Relaxed point defects in ThSBi2O4 (P2/m)

Each is one defect in a periodic cell, named by the atoms that it adds and removes. Nearby atoms may have rearranged, and its site needn't be the most stable one. Unless it was free, the lattice is the bulk crystal's, which may come from another functional.

One Bi vacancy (Bi15O32S8Th8, net moment 1 μB), relaxed in r2SCAN:
63
Lattice="8.0082 -7.8097 -0.127 0 -15.6194 0 -7.1757 0 -8.672" pbc="T T T"
Th 0.791 -11.726 -8.77
Th -3.224 -15.681 -8.672
Th -3.191 -3.896 -8.696
Th -7.121 -11.723 -8.624
O -5.252 -16.045 -7.588
O 0.642 -21.474 -7.501
O -1.332 -12.11 -7.515
O 0.707 -17.547 -7.4
O -1.183 -15.452 -7.417
O -5.12 -11.575 -7.445
O 0.544 -9.838 -7.393
O -1.182 -19.477 -7.341
O 0.913 -13.665 -7.32
O -3.166 -9.716 -7.319
O -5.156 -7.768 -7.339
O -1.227 -7.782 -7.32
O -3.215 -5.828 -7.339
O -5.196 -3.848 -7.328
O -3.161 -17.597 -7.226
O -3.409 -14.388 -6.296
Bi 2.895 -9.794 -6.238
Bi -1.024 -17.638 -6.131
Bi -0.89 -13.691 -6.095
Bi -4.942 -9.934 -6.056
Bi -5.013 -5.976 -6.093
Bi -0.981 -5.876 -6.138
Bi -1.056 -9.572 -6.006
S -3.817 -15.103 -4.963
S 4.445 -15.556 -4.385
S 0.344 -7.843 -4.447
S 4.245 -19.327 -4.302
S 0.493 -15.584 -4.34
S 0.352 -11.637 -4.315
S 4.364 -11.577 -4.326
S 0.176 -3.704 -4.225
Bi 5.726 -17.64 -2.775
Bi 1.762 -17.559 -2.712
Bi 5.829 -13.814 -2.651
Bi 1.839 -13.733 -2.733
Bi 1.75 -9.91 -2.735
Bi -2.128 -2.172 -2.686
Bi 1.88 -5.792 -2.615
Bi -2.062 -13.602 -2.53
O 6.005 -15.647 -1.453
O 2.029 -15.525 -1.462
O 0.068 -13.633 -1.477
O 2.026 -11.72 -1.466
O 6.026 -11.607 -1.488
O 4.096 -9.709 -1.47
O 4.003 -5.801 -1.538
O 6.015 -19.568 -1.431
O 4.07 -17.563 -1.36
O 0.123 -9.769 -1.354
O 2.006 -7.68 -1.419
O 5.988 -7.619 -1.429
O -0.014 -5.844 -1.382
O 1.969 -3.947 -1.372
O 0.066 -1.934 -1.368
O 4.144 -13.663 -1.205
Th 3.973 -11.599 -0.116
Th 3.992 -7.776 -0.112
Th 7.988 -7.795 -0.134
Th 0.012 -7.817 -0.015
